Relaxed surfaces of Zr2NbC2 (C2/m)

Miller indices refer to the conventional cell with roughly a = 10.4 Å, b = 4.8 Å, c = 6.5 Å, beta = 111.6°. A slab's termination, or an adsorbate's site, needn't be the most stable one. Unless it was free, the lattice is the bulk crystal's, which may come from another functional.

A (20-1) slab (8 C, 4 Nb and 8 Zr atoms), relaxed in r2SCAN:
20
Lattice="4.7622 0 0 2.3811 6.6008 0 0 0 22.3591" pbc="T T F"
Zr 4.762 1.055 7.55
C 2.381 5.448 7.555
C 2.381 1.142 7.671
Zr 4.762 5.489 7.759
Nb 2.381 3.292 7.934
Nb 2.381 1.102 9.873
C 2.381 3.262 10.002
Zr 2.381 5.544 10.041
C 4.762 5.532 9.975
Zr 4.762 3.255 10.108
Zr 2.381 3.257 12.318
Zr 4.762 5.546 12.251
C 4.762 3.27 12.384
C 2.381 5.539 12.357
Nb 4.762 1.099 12.486
Nb 2.381 5.51 14.425
Zr 4.762 3.313 14.6
C 4.762 1.059 14.688
Zr 2.381 1.146 14.809
C 2.381 3.353 14.804

A (20-1) slab with H added as an adsorbate (16 C, 1 H, 8 Nb and 16 Zr atoms), relaxed in r2SCAN with the first 20 atoms held:
41
Lattice="2.3811 6.6008 0 -9.5243 0 0 0 0 22.3591" pbc="T T F"
Zr -4.762 1.055 6.3
Zr 0 1.055 6.3
C -7.143 5.448 6.305
C -2.381 5.448 6.305
C -7.143 1.142 6.421
C -2.381 1.142 6.421
Zr -4.762 5.489 6.509
Zr 0 5.489 6.509
Nb -7.143 3.292 6.684
Nb -2.381 3.292 6.684
Nb -7.143 1.102 8.623
Nb -2.381 1.102 8.623
C -4.762 5.532 8.725
C 0 5.532 8.725
C -7.143 3.262 8.752
C -2.381 3.262 8.752
Zr -7.143 5.544 8.791
Zr -2.381 5.544 8.791
Zr -4.762 3.255 8.858
Zr 0 3.255 8.858
Zr -4.761 5.544 10.996
Zr -0.005 5.544 11.005
Zr -7.143 3.257 11.069
C -4.76 3.266 11.132
Zr -2.384 3.255 11.066
C -0.001 3.27 11.131
C -7.136 5.538 11.102
C -2.387 5.537 11.097
Nb -4.762 1.1 11.236
Nb -0.004 1.1 11.243
Nb -7.098 5.513 13.169
Nb -2.385 5.509 13.178
H -0.349 5.517 13.278
C -4.774 1.057 13.449
Zr -4.755 3.301 13.358
Zr -0.007 3.308 13.35
C 0.015 1.044 13.456
Zr -2.376 1.14 13.523
Zr -7.147 1.156 13.573
C -7.141 3.364 13.557
C -2.381 3.359 13.561

A (20-1) slab with OH added as an adsorbate (16 C, 1 H, 8 Nb, 1 O and 16 Zr atoms), relaxed in r2SCAN with the first 20 atoms held:
42
Lattice="2.3811 6.6008 0 -9.5243 0 0 0 0 22.3591" pbc="T T F"
Zr -4.762 1.055 6.3
Zr 0 1.055 6.3
C -7.143 5.448 6.305
C -2.381 5.448 6.305
C -7.143 1.142 6.421
C -2.381 1.142 6.421
Zr -4.762 5.489 6.509
Zr 0 5.489 6.509
Nb -7.143 3.292 6.684
Nb -2.381 3.292 6.684
Nb -7.143 1.102 8.623
Nb -2.381 1.102 8.623
C -4.762 5.532 8.725
C 0 5.532 8.725
C -7.143 3.262 8.752
C -2.381 3.262 8.752
Zr -7.143 5.544 8.791
Zr -2.381 5.544 8.791
Zr -4.762 3.255 8.858
Zr 0 3.255 8.858
Zr 0.001 5.536 10.974
Zr -4.766 5.572 10.995
Zr -7.141 3.256 11.072
C -4.764 3.277 11.147
Zr -2.383 3.28 11.074
C 0.003 3.254 11.131
C -7.143 5.535 11.126
C -2.383 5.546 11.127
Nb -4.734 1.101 11.244
Nb -0.026 1.098 11.25
Nb -7.314 5.512 13.196
Nb -2.215 5.527 13.204
C -4.758 1.099 13.422
C -0.001 1.061 13.432
Zr -4.76 3.35 13.355
Zr 0.005 3.315 13.375
Zr -7.14 1.125 13.542
Zr -2.383 1.135 13.534
C -7.141 3.318 13.535
C -2.382 3.366 13.548
O 0.01 5.501 14.428
H 0.011 5.432 15.394

A (20-1) slab with OH added as an adsorbate (16 C, 1 H, 8 Nb, 1 O and 16 Zr atoms), relaxed in r2SCAN with the first 20 atoms held:
42
Lattice="2.3811 6.6008 0 -9.5243 0 0 0 0 22.3591" pbc="T T F"
Zr -4.762 1.055 6.3
Zr 0 1.055 6.3
C -7.143 5.448 6.305
C -2.381 5.448 6.305
C -7.143 1.142 6.421
C -2.381 1.142 6.421
Zr -4.762 5.489 6.509
Zr 0 5.489 6.509
Nb -7.143 3.292 6.684
Nb -2.381 3.292 6.684
Nb -7.143 1.102 8.623
Nb -2.381 1.102 8.623
C -4.762 5.532 8.725
C 0 5.532 8.725
C -7.143 3.262 8.752
C -2.381 3.262 8.752
Zr -7.143 5.544 8.791
Zr -2.381 5.544 8.791
Zr -4.762 3.255 8.858
Zr 0 3.255 8.858
Zr -4.761 5.558 10.998
Zr -0.003 5.551 11.003
Zr -7.142 3.257 11.064
C -4.759 3.268 11.144
Zr -2.383 3.264 11.065
C -0.002 3.266 11.142
C -7.152 5.54 11.113
C -2.374 5.537 11.117
Nb -4.769 1.101 11.236
Nb 0.009 1.099 11.226
Nb -7.127 5.509 13.169
Nb -2.393 5.501 13.175
Zr 0.003 3.307 13.345
C -4.774 1.082 13.372
C 0.012 1.073 13.362
Zr -4.763 3.321 13.352
C -2.378 3.376 13.547
Zr -7.138 1.135 13.566
C -7.144 3.35 13.551
Zr -2.386 1.122 13.835
O -2.381 0.609 15.713
H -2.399 0.455 16.654
